Relaxed structures from a DFT study of the asymmetric 61.9° grain boundary (1 -5 5)/(-7 -1 1) (Σ17) in A15 Mo3Al

They can include metastable forms and reference structures, such as a clean host or a free molecule. Learned potentials proposed many of the starting structures, and made any amorphous part.

A form of the boundary (90 Al and 270 Mo atoms), relaxed in r2SCAN:
360
Lattice="6.9949 0 -0.002 3.4975 24.9768 0.0035 0.1321 -9.5679 31.4904" pbc="T T T"
Al 1.749 12.488 0
Mo 6.098 17.482 0.025
Mo 7.008 1.228 0.137
Mo 7.837 19.941 0.329
Mo 7.015 3.683 0.401
Mo 2.634 9.924 0.37
Al 5.22 14.918 0.506
Mo 6.106 22.402 0.592
Mo 7.026 6.144 0.695
Mo 4.367 -0.116 0.876
Mo 4.368 12.354 0.867
Al 8.722 17.364 0.888
Mo 7.013 8.593 1.039
Mo 2.641 2.323 1.15
Al 5.217 19.818 1.18
Mo 4.403 4.775 1.406
Mo 2.604 14.789 1.37
Mo 6.985 11.025 1.493
Al 8.723 22.292 1.452
Al 1.744 -0.229 1.728
Mo 2.65 7.24 1.697
Mo 4.364 17.236 1.778
Al 5.279 2.215 2.005
Mo 7.003 13.456 1.986
Mo 4.378 9.685 2.093
Mo 9.581 19.71 2.055
Al 1.782 4.657 2.252
Mo 4.353 22.176 2.32
Mo 6.958 15.877 2.446
Mo 6.127 -0.345 2.6
Al 5.266 7.114 2.557
Mo 2.625 12.137 2.613
Mo 6.947 18.328 2.795
Mo 0.885 2.107 2.907
Al 1.758 9.557 2.967
Mo 6.967 20.822 3.034
Mo 6.197 4.55 3.109
Mo 4.349 14.56 3.142
Mo 6.981 23.307 3.321
Mo 7.903 6.985 3.396
Al 5.237 11.994 3.458
Mo 2.568 16.97 3.458
Mo 3.501 0.782 3.599
Mo 3.524 3.197 3.849
Mo 6.105 9.426 3.808
Mo 4.371 19.449 3.763
Al 8.734 14.409 4.035
Mo 9.585 21.959 4.038
Mo 3.532 5.632 4.089
Mo 0.912 -0.53 4.346
Mo 7.829 11.821 4.304
Mo 3.515 8.07 4.462
Al 5.233 16.858 4.504
Mo 6.082 1.886 4.643
Al 8.614 19.454 4.619
Mo 1 4.283 4.894
Mo 3.484 10.505 4.904
Mo 6.134 14.191 4.906
Al 5.332 21.862 4.875
Al 5.188 -0.654 5.148
Mo 6.176 6.763 5.112
Mo 7.845 16.681 5.28
Al 1.827 1.864 5.517
Mo 7.814 9.11 5.52
Mo 3.532 12.913 5.473
Al 5.318 4.289 5.553
Mo 6.067 19.311 5.626
Al 1.772 6.575 5.908
Mo 7.809 21.793 5.86
Mo 3.104 17.835 5.977
Mo 6.033 11.481 6.058
Mo 3.513 15.325 6.112
Mo 3.602 20.357 6.334
Mo 2.608 -0.648 6.385
Al 5.209 9.019 6.362
Mo 3.629 22.889 6.502
Mo 4.296 1.457 6.737
Al 8.704 11.349 6.732
Mo 7.987 13.926 6.729
Al 7.017 0.493 6.795
Mo 4.4 6.517 6.754
Mo 3.035 4.074 6.923
Mo 2.589 8.854 7.149
Mo 6.297 15.828 7.177
Mo 6.176 2.911 7.465
Al 5.257 13.388 7.646
Mo 5.133 -1.247 7.728
Mo 7.605 4.866 7.675
Al 7.333 18.265 7.705
Mo 4.653 17.559 7.814
Mo 6.966 7.455 7.873
Mo 3.982 10.914 8.143
Mo 1.722 2.052 8.264
Mo 7.959 20.838 8.345
Mo 2.519 6.453 8.441
Mo 8.976 16.281 8.378
Mo 9.754 19.098 8.362
Mo 6.498 9.947 8.532
Mo 2.632 -2.502 8.579
Al 3.528 21.65 8.729
Al 4.514 8.241 8.786
Mo 0.865 -0.778 9.021
Mo 5.157 5.427 9.017
Mo 2.757 13.467 9.023
Al 3.424 0.136 9.102
Mo 7.858 11.876 9.06
Mo 5.427 19.742 9.245
Mo 6.08 0.943 9.379
Al 7.114 14.408 9.36
Mo 4.465 15.215 9.519
Mo 4.348 2.681 9.649
Mo 1.927 8.951 9.671
Al 6.998 3.501 9.969
Mo 6.261 16.913 9.989
Mo 5.216 -1.824 10.11
Mo 2.621 4.323 10.065
Mo 5.366 12.374 10.22
Al 3.631 17.702 10.32
Mo 7.957 18.606 10.412
Mo 7.89 6.082 10.474
Mo 1.754 1.556 10.739
Al 3.563 6.931 10.78
Mo 6.219 7.819 10.77
Mo 9.686 20.318 10.849
Mo 8.84 15.8 10.94
Al 7.037 21.192 10.905
Mo 4.472 9.607 11.027
Mo 0.92 -2.923 11.164
Al 7.09 10.408 11.205
Mo 2.732 11.291 11.232
Mo 2.653 -1.221 11.427
Mo 5.272 4.973 11.466
Al 7.012 -0.37 11.629
Mo 7.981 13.006 11.644
Al 3.598 13.847 11.749
Mo 5.347 19.25 11.74
Mo 4.375 0.486 11.793
Mo 6.219 14.696 11.993
Mo 1.797 8.455 12.108
Mo 6.129 2.176 12.172
Al 3.515 3.034 12.323
Mo 4.472 16.387 12.426
Mo 5.285 -2.331 12.516
Mo 7.893 3.874 12.542
Al 7.087 17.248 12.601
Mo 5.335 11.905 12.684
Mo 9.696 18.113 12.81
Mo 2.655 5.587 12.89
Al 7.039 6.46 13.04
Mo 1.769 1.09 13.204
Mo 4.443 7.339 13.21
Mo 7.92 19.83 13.168
Mo 8.851 15.295 13.404
Al 3.564 20.683 13.377
Mo 2.678 -3.424 13.519
Mo 6.189 9.069 13.471
Al 3.57 9.938 13.588
Mo 7.953 10.792 13.77
Mo 0.917 -1.708 13.883
Mo 5.277 4.495 13.915
Al 3.529 -0.852 14.049
Mo 2.717 12.501 14.083
Mo 6.15 -0.004 14.24
Mo 5.326 18.718 14.169
Al 7.083 13.353 14.255
Mo 4.465 14.196 14.433
Mo 1.822 7.951 14.539
Mo 4.401 1.705 14.603
Al 7.027 2.548 14.795
Mo 6.206 15.903 14.827
Mo 5.296 -2.81 14.92
Mo 2.657 3.399 14.958
Al 3.574 16.755 15.018
Mo 5.332 11.398 15.147
Mo 7.942 17.618 15.198
Mo 7.911 5.118 15.293
Al 3.55 5.976 15.458
Mo 1.788 0.61 15.645
Mo 6.18 6.839 15.604
Mo 9.68 19.33 15.566
Al 3.559 -4.781 15.746
Mo 8.827 14.804 15.847
Mo 0.936 -3.915 15.926
Mo 4.436 8.575 15.888
Al 7.066 9.438 16.034
Mo 2.704 10.297 16.199
Mo 2.674 -2.204 16.294
Mo 5.284 4.017 16.345
Al 7.041 -1.34 16.474
Mo 7.959 12.016 16.534
Mo 5.32 18.225 16.572
Mo 4.41 -0.488 16.665
Al 3.589 12.867 16.697
Mo 6.215 13.71 16.889
Mo 8.794 7.463 16.953
Mo 6.151 1.218 17.059
Al 3.533 2.062 17.237
Mo 5.289 -3.303 17.324
Mo 4.465 15.419 17.252
Mo 7.899 2.913 17.409
Al 7.086 16.266 17.443
Mo 5.338 10.92 17.577
Mo 9.699 17.123 17.609
Mo 2.662 4.622 17.722
Al 7.045 5.477 17.904
Mo 4.426 6.346 18.021
Mo 7.938 18.839 17.973
Al 7.051 -5.268 18.115
Mo 1.764 0.119 18.088
Mo 2.695 -4.415 18.324
Mo 6.173 8.076 18.282
Mo 8.847 14.325 18.288
Al 3.577 8.955 18.452
Mo 7.96 9.828 18.602
Mo 0.92 -2.699 18.682
Mo 5.281 3.51 18.808
Al 3.529 -1.833 18.891
Mo 2.722 11.541 18.95
Mo 5.331 17.746 18.976
Mo 6.143 -0.972 19.066
Al 7.1 12.381 19.169
Mo 4.486 13.239 19.32
Mo 8.818 6.96 19.384
Mo 4.397 0.718 19.499
Al 7.018 1.568 19.743
Mo 6.24 14.928 19.699
Mo 5.269 -3.835 19.752
Mo 2.634 2.409 19.848
Al 3.604 15.784 19.863
Mo 5.344 10.441 20.026
Mo 7.962 16.636 20.065
Mo 7.883 4.124 20.26
Al 3.525 5.006 20.288
Mo 9.695 18.338 20.328
Mo 6.143 5.808 20.465
Al 3.578 -5.777 20.587
Mo 0.93 -4.903 20.643
Mo 1.775 -0.385 20.552
Mo 4.396 7.596 20.722
Al 7.052 8.484 20.712
Mo 8.862 13.858 20.753
Mo 2.726 9.332 21.018
Mo 2.658 -3.191 21.08
Al 6.985 -2.287 21.172
Mo 5.249 3.04 21.272
Mo 7.995 11.091 21.427
Mo 5.4 17.239 21.382
Mo 4.354 -1.498 21.504
Al 3.618 11.914 21.524
Mo 8.688 6.464 21.821
Mo 6.267 12.733 21.843
Mo 6.15 0.2 21.973
Al 3.502 1.006 22.132
Mo 4.536 14.472 22.114
Mo 5.188 -4.328 22.247
Mo 2.758 3.539 22.432
Al 7.191 15.279 22.39
Mo 7.859 1.948 22.469
Mo 5.458 9.987 22.475
Mo 9.75 16.192 22.471
Al 6.101 7.174 22.706
Al 7.087 -6.236 22.763
Mo 7.984 17.917 22.913
Mo 4.117 5.468 22.96
Mo 2.657 -5.423 23.147
Mo 0.862 -3.683 23.13
Mo 1.64 -0.867 23.114
Mo 8.096 8.962 23.051
Mo 8.893 13.363 23.228
Mo 6.634 4.501 23.349
Mo 3.65 7.96 23.619
Mo 5.963 -2.144 23.678
Al 3.283 -2.85 23.787
Al 5.359 2.027 23.846
Mo 3.011 10.548 23.817
Mo 5.483 16.662 23.764
Mo 4.44 12.504 24.027
Mo 4.319 -0.413 24.315
Mo 8.026 6.561 24.343
Mo 7.58 11.34 24.569
Mo 6.215 8.898 24.739
Al 3.598 14.922 24.697
Mo 2.629 1.489 24.763
Al 1.911 4.065 24.76
Mo 6.319 13.958 24.755
Mo 6.987 -7.474 24.99
Al 5.407 6.396 25.13
Mo 8.007 16.063 25.108
Mo 7.013 -4.942 25.158
Mo 7.103 0.09 25.38
Mo 4.582 3.934 25.434
Mo 7.511 -2.42 25.515
Mo 2.806 -6.379 25.632
Al 8.843 8.84 25.584
Mo 4.549 -3.896 25.866
Al 5.297 11.126 25.939
Mo 7.084 2.501 26.019
Mo 2.802 6.304 25.972
Al 8.789 13.55 25.975
Mo 2.771 -1.267 26.212
Al 5.428 16.069 26.344
Mo 4.439 8.652 26.38
Al 5.284 -6.447 26.617
Mo 4.481 1.223 26.586
Mo 7.132 4.91 26.588
Mo 9.615 11.131 26.599
Mo 4.534 13.529 26.849
Al 2.001 -4.039 26.873
Al 5.383 -1.443 26.988
Mo 7.101 7.344 27.03
Mo 9.704 15.945 27.146
Mo 2.786 3.593 27.188
Mo 7.084 9.783 27.404
Mo 1.031 -6.544 27.454
Al 1.882 1.005 27.457
Mo 7.092 12.217 27.643
Mo 6.244 -4.034 27.73
Mo 4.511 5.989 27.684
Mo 7.114 14.632 27.893
Mo 8.048 -1.555 28.034
Al 5.378 3.42 28.034
Mo 2.713 8.43 28.096
Mo 3.634 -7.893 28.171
Mo 6.267 0.854 28.351
Mo 4.419 10.865 28.383
Mo 3.649 -5.407 28.458
Al 8.858 5.857 28.525
Mo 9.731 13.307 28.585
Mo 3.669 -2.913 28.697
Mo 7.991 3.277 28.879
Al 5.35 8.301 28.935
Mo 4.488 15.76 28.892
Mo 3.657 -0.463 29.046
Mo 6.262 -6.761 29.172
Al 8.834 10.757 29.24
Mo 1.035 -4.295 29.438
Mo 6.237 5.73 29.399
Mo 3.613 1.959 29.506
Al 5.337 13.2 29.487
Mo 6.251 -1.822 29.715
Mo 7.966 8.175 29.795
Al 8.872 15.644 29.765
Al 1.893 -6.878 30.04
Mo 3.631 4.39 29.999
Mo 8.011 0.626 30.122
Mo 6.212 10.639 30.086
Al 5.399 -4.404 30.312
Mo 7.974 13.091 30.342
Mo 3.603 6.822 30.454
Al 1.893 -1.95 30.604
Mo 6.247 3.06 30.625
Mo 6.249 15.531 30.616
Mo 3.59 9.27 30.797
Mo 4.51 -6.988 30.9
Al 5.395 0.497 30.986
Mo 7.982 5.491 31.122
Mo 3.601 11.732 31.092
Mo 2.778 -4.527 31.163
Mo 3.607 14.186 31.355
Mo 4.518 -2.068 31.467

A form of the boundary (86 Al and 258 Mo atoms), relaxed in r2SCAN:
344
Lattice="6.9949 0 0.0025 3.4975 24.9768 0.0015 -2.6291 4.0707 30.1719" pbc="T T T"
Mo 6.184 5.026 0.001
Al 5.246 12.488 0
Mo 4.319 19.951 0
Mo 3.499 1.227 0.23
Mo 7.932 7.474 0.313
Al 8.698 14.935 0.288
Mo 9.593 22.405 0.4
Mo 6.162 9.925 0.584
Al 5.183 17.38 0.553
Mo 3.539 3.679 0.663
Mo 4.374 24.867 0.847
Mo 7.875 12.364 0.874
Al 8.7 19.831 0.863
Mo 3.556 6.119 1.025
Mo 6.077 14.815 1.169
Al 5.213 22.28 1.247
Mo 6.146 2.344 1.327
Mo 3.542 8.566 1.325
Mo 7.806 17.263 1.435
Mo 3.526 11.02 1.609
Mo 6.063 19.702 1.733
Al 8.742 24.742 1.702
Mo 0.923 4.776 1.751
Mo 3.479 13.474 1.889
Mo 6.192 7.198 2.068
Mo 7.838 22.165 2.088
Al 1.78 2.22 2.174
Mo 3.446 15.916 2.176
Mo 7.917 9.659 2.325
Mo 3.426 18.355 2.453
Mo 6.104 24.619 2.535
Al 5.287 4.646 2.617
Mo 6.132 12.137 2.614
Mo 3.456 20.808 2.769
Al 1.833 7.071 2.946
Mo 7.831 14.571 2.915
Mo 4.37 2.078 3.024
Al 5.315 9.549 3.185
Mo 6.034 17.01 3.172
Mo 3.491 23.269 3.162
Mo 7.793 19.458 3.444
Mo 2.694 4.491 3.528
Al 1.763 12.004 3.498
Mo 0.01 0.75 3.624
Mo 4.452 6.962 3.834
Al 5.194 14.448 3.804
Mo 6.094 21.919 3.807
Mo 2.695 9.426 4.04
Mo 0.066 3.183 4.124
Al 8.64 16.9 4.058
Mo 7.848 24.361 4.229
Al 5.153 19.345 4.318
Mo 4.404 11.886 4.358
Mo 7.09 5.59 4.539
Al 8.707 21.801 4.608
Mo 2.56 14.344 4.683
Mo 2.578 1.824 4.794
Mo 7.06 8.059 4.798
Mo 4.277 16.774 4.936
Mo 7.05 10.537 5.077
Al 5.261 24.262 5.054
Mo 2.495 19.238 5.198
Mo 4.536 4.245 5.287
Mo 7.011 13.017 5.398
Al 5.262 1.6 5.469
Mo 4.348 21.71 5.505
Mo 2.705 6.633 5.604
Mo 6.879 15.462 5.688
Mo 4.45 9.16 5.764
Mo 9.656 24.076 5.836
Mo 6.834 17.913 5.934
Mo 2.699 11.679 6.11
Mo 6.941 20.398 6.117
Al 1.825 4.006 6.163
Al 5.419 6.586 6.475
Mo 4.329 14.102 6.46
Al 1.852 9.066 6.562
Mo 2.44 16.63 6.649
Mo 7.072 22.906 6.617
Mo 0.672 1.411 6.704
Al 5.338 11.605 6.942
Mo 4.196 18.981 6.886
Mo 2.548 21.621 7.199
Mo 6.66 25.459 7.216
Al 1.715 14.06 7.371
Mo 6.39 4.131 7.519
Mo 6.193 8.978 7.501
Al 4.613 23.831 7.483
Mo 1.034 6.28 7.603
Mo 4.484 2.569 7.668
Al 4.904 16.395 7.666
Al 3.679 5.074 7.844
Mo 0.977 11.402 7.793
Al 8.407 19.118 7.827
Mo 5.407 21.38 7.985
Mo 3.512 7.617 8.196
Mo 7.511 16.571 8.239
Mo 6.115 13.981 8.307
Mo 9.112 24.604 8.325
Mo 3.71 10.04 8.457
Mo 5.784 18.691 8.737
Mo 2.081 3.052 8.799
Mo 3.606 12.496 8.926
Mo 1.025 8.653 9.006
Mo 5.678 6.565 9.303
Mo 2.899 17.594 9.327
Mo 3.334 20.201 9.266
Mo 8.253 21.863 9.326
Mo 6.169 11.126 9.507
Mo 6.512 23.605 9.523
Mo 3.178 14.879 9.65
Al 3.83 22.786 9.591
Mo 4.754 25.386 9.698
Mo -0.504 2.087 9.845
Al 1.16 13.012 9.931
Al 7.379 26.175 9.885
Mo 4.767 3.833 10.177
Al 0.406 4.693 10.204
Mo 2.027 10.486 10.356
Mo 5.769 20.926 10.392
Mo 3.024 5.554 10.473
Al 7.541 15.44 10.455
Mo 5.05 16.377 10.454
Al 3.856 8.203 10.912
Mo 9.122 24.298 10.862
Mo 1.263 7.232 11.024
Mo 5.606 13.54 10.963
Mo 6.793 18.034 11.017
Mo 2.122 2.745 11.308
Mo 6.481 9.016 11.327
Al 4.19 18.896 11.264
Mo 8.448 19.765 11.331
Mo 4.695 10.765 11.6
Mo 2.335 17.003 11.834
Mo 3.123 21.485 11.773
Mo 5.636 6.177 11.855
Al 7.507 22.376 11.876
Al 7.297 11.629 11.969
Mo 3.023 12.517 11.992
Mo 4.85 23.221 12.024
Mo 6.551 24.944 12.232
Al 3.916 25.795 12.31
Mo 1.335 14.167 12.538
Mo 8.289 26.642 12.455
Al 3.96 15.041 12.591
Mo -0.468 3.384 12.67
Mo 2.099 9.632 12.678
Al 3.886 4.224 12.811
Mo 5.794 20.428 12.77
Mo 6.604 15.871 12.946
Mo 1.268 5.074 12.966
Mo 3.026 6.792 13.273
Mo 4.898 17.567 13.369
Mo 2.221 23.856 13.359
Al 0.349 7.64 13.529
Mo 5.645 13.099 13.464
Mo 4.73 8.52 13.637
Al 7.537 18.447 13.552
Mo 3.158 19.308 13.747
Mo 2.181 2.266 13.843
Mo 6.485 10.233 14.067
Mo 8.381 21.02 14.111
Al 3.887 11.122 14.202
Mo 5.644 5.669 14.35
Mo 2.266 16.479 14.28
Al 3.989 21.895 14.316
Mo 6.599 22.749 14.435
Mo 1.274 11.969 14.466
Mo 4.829 24.474 14.71
Mo 3.062 13.685 14.889
Al 7.446 25.31 14.857
Mo 2.127 9.142 15.042
Mo 3.066 26.15 14.973
Al 0.44 14.524 15.086
Mo 5.747 19.906 15.131
Mo 4.808 2.898 15.2
Al 0.428 3.738 15.316
Mo 4.812 15.363 15.283
Mo 3.045 4.574 15.463
Mo 1.275 6.298 15.737
Mo 6.6 17.078 15.707
Mo 2.23 23.379 15.823
Al 3.885 7.153 15.857
Mo 5.608 12.569 15.893
Al 3.987 17.926 15.971
Mo -0.507 8.027 16.062
Mo 1.389 18.815 16.105
Mo 5.694 26.782 16.329
Mo 4.716 9.74 16.425
Mo 3.144 20.528 16.536
Al 0.337 10.601 16.621
Al 7.525 21.408 16.644
Mo 2.229 15.949 16.709
Mo 5.653 5.192 16.814
Mo 2.976 11.481 16.803
Mo 4.849 22.256 16.9
Mo 1.271 13.177 17.226
Mo 6.606 23.974 17.207
Mo 2.081 8.62 17.403
Al 3.988 24.824 17.361
Mo 5.775 19.416 17.494
Mo 8.342 25.663 17.503
Al 3.914 14.007 17.581
Mo 6.539 14.881 17.635
Mo -0.414 2.406 17.718
Al 3.958 3.253 17.863
Mo 1.323 4.104 17.94
Mo 3.024 5.827 18.149
Mo 4.851 16.531 18.181
Al 0.577 17.419 18.204
Al 0.367 6.672 18.297
Mo 5.539 12.045 18.339
Mo 2.238 22.871 18.317
Mo 4.751 7.563 18.4
Mo 3.179 18.283 18.572
Mo -0.574 9.283 18.842
Mo 1.393 20.032 18.846
Al 3.684 10.151 18.909
Mo 5.753 26.303 18.865
Mo 6.611 21.816 19.149
Mo 1.081 11.014 19.155
Mo 2.268 15.508 19.209
Mo -1.248 4.75 19.311
Al 4.018 20.845 19.26
Mo 2.825 12.67 19.719
Al 0.333 13.608 19.718
Mo 4.85 23.494 19.7
Mo 2.105 8.121 19.78
Mo 5.847 18.562 19.817
Al 7.468 24.355 19.969
Mo 3.107 25.215 19.995
Al 6.714 16.035 20.242
Al 0.496 2.873 20.288
Mo 8.378 26.961 20.328
Mo 3.12 3.662 20.475
Mo 4.696 14.168 20.523
Al 4.045 6.262 20.582
Mo 1.363 5.443 20.65
Mo 1.706 17.922 20.665
Mo -0.379 7.185 20.847
Mo 4.975 11.454 20.846
Mo 4.54 8.846 20.906
Mo 2.197 22.483 20.87
Mo 4.268 16.552 21.247
Mo 6.849 20.395 21.166
Mo 2.09 10.357 21.436
Mo 5.793 25.996 21.374
Mo 4.164 19.008 21.716
Mo -1.237 4.443 21.848
Mo 0.363 12.476 21.934
Mo 1.759 15.067 21.865
Mo 4.362 21.431 21.976
Mo 2.467 7.668 22.188
Al -0.533 9.93 22.346
Al 4.195 23.974 22.329
Mo 6.897 17.646 22.38
Al 2.971 12.653 22.507
Mo 3.39 26.479 22.505
Mo 6.84 22.767 22.569
Al 3.262 5.217 22.69
Mo 1.681 20.07 22.672
Mo 1.484 24.917 22.654
Al 6.159 14.988 22.802
Mo 1.214 3.589 22.957
Mo 5.326 7.427 22.974
Al 2.536 17.443 23.231
Mo 3.678 10.066 23.287
Mo 5.435 12.418 23.524
Mo 7.202 27.637 23.469
Mo 0.802 6.142 23.556
Al 6.022 19.982 23.611
Mo 3.545 14.946 23.713
Al 2.456 22.461 23.698
Al 6.049 25.042 24.01
Mo 0.934 8.65 24.056
Mo 5.175 17.369 24.063
Mo 1.041 11.135 24.238
Mo -1.782 4.972 24.336
Mo 3.424 19.888 24.409
Mo 0.995 13.586 24.485
Mo 5.169 22.414 24.569
Mo 3.526 7.338 24.668
Al 2.612 27.448 24.703
Mo 0.863 16.03 24.775
Mo 3.338 24.802 24.886
Mo 5.379 9.81 24.974
Al 2.613 4.785 25.119
Mo 0.825 18.511 25.095
Mo 3.598 12.274 25.237
Mo 0.814 20.989 25.375
Mo 5.296 27.224 25.379
Mo 5.314 14.704 25.49
Al -0.833 7.247 25.565
Mo 0.785 23.458 25.634
Mo 3.47 17.162 25.815
Mo 0.026 4.687 25.943
Al 2.721 9.703 25.855
Mo 7.808 25.864 26.049
Al -0.766 12.148 26.115
Mo 5.179 19.622 26.133
Mo 3.422 22.086 26.338
Mo 1.781 7.129 26.366
Al 2.68 14.599 26.369
Mo 7.864 28.298 26.548
Mo 5.18 24.557 26.644
Mo 0.082 9.589 26.729
Al 6.111 17.043 26.675
Mo 4.383 5.778 27.011
Mo 1.84 12.038 27.001
Al 2.56 19.499 26.987
Mo 3.504 26.97 27.148
Al 6.041 21.977 27.226
Mo 0.043 14.477 27.258
Mo 4.418 8.24 27.404
Mo 1.77 4.429 27.637
Mo 1.742 16.911 27.559
Al 2.587 24.402 27.555
Mo 4.448 10.693 27.72
Mo -0.043 19.389 27.848
Mo 4.429 13.132 27.996
Al 6.094 26.828 27.999
Mo 0.037 6.883 28.085
Mo 1.682 21.849 28.104
Mo 4.395 15.574 28.284
Mo 1.811 9.346 28.44
Mo 6.951 24.272 28.422
Al -0.868 4.306 28.471
Mo 4.349 18.027 28.564
Mo 0.068 11.784 28.737
Mo 4.332 20.481 28.848
Mo 1.728 26.704 28.846
Al 2.661 6.768 28.926
Mo 1.797 14.233 29.004
Mo 4.318 22.929 29.148
Mo 3.5 4.181 29.326
Al -0.826 9.217 29.31
Mo -0.001 16.684 29.299
Mo 4.335 25.369 29.51
Al 2.692 11.668 29.62
Mo 1.712 19.123 29.589
Mo -1.719 6.643 29.773
Al -0.824 14.113 29.884
Mo -0.058 21.574 29.86
Mo 4.375 27.821 29.943
